Relaxed surfaces of Ta5W4 (I4/mmm)

Miller indices refer to the conventional cell with roughly a = 9.8 Å, c = 3.2 Å. A slab's termination, or an adsorbate's site, needn't be the most stable one. Unless it was free, the lattice is the bulk crystal's, which may come from another functional.

A (110) slab (10 Ta and 8 W atoms), relaxed in RPBE:
18
Lattice="3.2567 0 0 1.6283 6.9491 0 0 0 26.549" pbc="T T F"
W 0 0 7.592
Ta 1.628 2.233 7.551
Ta 3.257 4.716 7.551
Ta 1.628 0 9.827
W 3.257 2.351 9.781
W 1.628 4.598 9.781
Ta 1.628 2.278 12.08
Ta 3.257 4.671 12.08
W 0 0 12.156
W 1.628 0 14.393
Ta 3.257 2.278 14.469
Ta 1.628 4.671 14.469
Ta 0 0 16.723
W 1.628 2.351 16.768
W 3.257 4.598 16.768
W 1.628 0 18.957
Ta 3.257 2.233 18.998
Ta 1.628 4.716 18.998

A (110) slab with H added as an adsorbate (1 H, 20 Ta and 16 W atoms), relaxed in RPBE with the first 24 atoms held:
37
Lattice="6.5134 0 0 1.6283 6.9491 0 0 0 26.549" pbc="T T F"
W 0 0 6.342
W 3.257 0 6.342
Ta 1.628 2.233 6.301
Ta 4.885 2.233 6.301
Ta 3.257 4.716 6.301
Ta 6.513 4.716 6.301
W 3.257 2.351 8.531
W 6.513 2.351 8.531
W 1.628 4.598 8.531
W 4.885 4.598 8.531
Ta 1.628 0 8.577
Ta 4.885 0 8.577
Ta 1.628 2.278 10.83
Ta 4.885 2.278 10.83
Ta 3.257 4.671 10.83
Ta 6.513 4.671 10.83
W 0 0 10.906
W 3.257 0 10.906
W 1.628 0 13.143
W 4.885 0 13.143
Ta 3.257 2.278 13.219
Ta 6.513 2.278 13.219
Ta 1.628 4.671 13.219
Ta 4.885 4.671 13.219
Ta 3.259 0 15.477
Ta 6.511 0.002 15.474
W 1.629 2.344 15.522
W 4.885 2.342 15.517
W 3.257 4.599 15.518
W 6.511 4.597 15.517
Ta 1.626 4.706 17.743
Ta 4.885 4.709 17.744
W 3.256 6.924 17.702
W 6.514 6.946 17.71
Ta 3.262 2.23 17.768
Ta 6.509 2.229 17.767
H 1.627 2.993 18.802

A (110) slab with H added as an adsorbate (1 H, 20 Ta and 16 W atoms), relaxed in RPBE with the first 24 atoms held:
37
Lattice="6.5134 0 0 1.6283 6.9491 0 0 0 26.549" pbc="T T F"
W 0 0 6.342
W 3.257 0 6.342
Ta 1.628 2.233 6.301
Ta 4.885 2.233 6.301
Ta 3.257 4.716 6.301
Ta 6.513 4.716 6.301
W 3.257 2.351 8.531
W 6.513 2.351 8.531
W 1.628 4.598 8.531
W 4.885 4.598 8.531
Ta 1.628 0 8.577
Ta 4.885 0 8.577
Ta 1.628 2.278 10.83
Ta 4.885 2.278 10.83
Ta 3.257 4.671 10.83
Ta 6.513 4.671 10.83
W 0 0 10.906
W 3.257 0 10.906
W 1.628 0 13.143
W 4.885 0 13.143
Ta 3.257 2.278 13.219
Ta 6.513 2.278 13.219
Ta 1.628 4.671 13.219
Ta 4.885 4.671 13.219
Ta 6.512 0 15.474
W 1.627 2.353 15.523
W 4.886 2.351 15.523
W 3.255 4.592 15.529
W 6.513 4.594 15.507
Ta 4.885 6.948 15.473
W 4.885 0 17.699
Ta 3.253 2.216 17.749
W 3.255 6.947 17.7
Ta 6.514 2.242 17.755
Ta 1.609 4.695 17.766
Ta 4.902 4.698 17.765
H 3.252 5.4 18.844

A (110) slab with H added as an adsorbate (1 H, 20 Ta and 16 W atoms), relaxed in RPBE with the first 24 atoms held:
37
Lattice="6.5134 0 0 1.6283 6.9491 0 0 0 26.549" pbc="T T F"
W 0 0 6.342
W 3.257 0 6.342
Ta 1.628 2.233 6.301
Ta 4.885 2.233 6.301
Ta 3.257 4.716 6.301
Ta 6.513 4.716 6.301
W 3.257 2.351 8.531
W 6.513 2.351 8.531
W 1.628 4.598 8.531
W 4.885 4.598 8.531
Ta 1.628 0 8.577
Ta 4.885 0 8.577
Ta 1.628 2.278 10.83
Ta 4.885 2.278 10.83
Ta 3.257 4.671 10.83
Ta 6.513 4.671 10.83
W 0 0 10.906
W 3.257 0 10.906
W 1.628 0 13.143
W 4.885 0 13.143
Ta 3.257 2.278 13.219
Ta 6.513 2.278 13.219
Ta 1.628 4.671 13.219
Ta 4.885 4.671 13.219
Ta 0.001 0.005 15.481
Ta 3.256 0.004 15.463
W 1.63 2.348 15.522
W 4.884 2.348 15.521
W 3.257 4.597 15.516
W 6.512 4.596 15.517
W 1.647 0.006 17.734
W 4.866 0.008 17.732
Ta 6.512 2.273 17.745
Ta 1.628 4.696 17.734
Ta 4.883 4.704 17.749
Ta 3.258 2.24 17.756
H 1.63 6.463 18.778
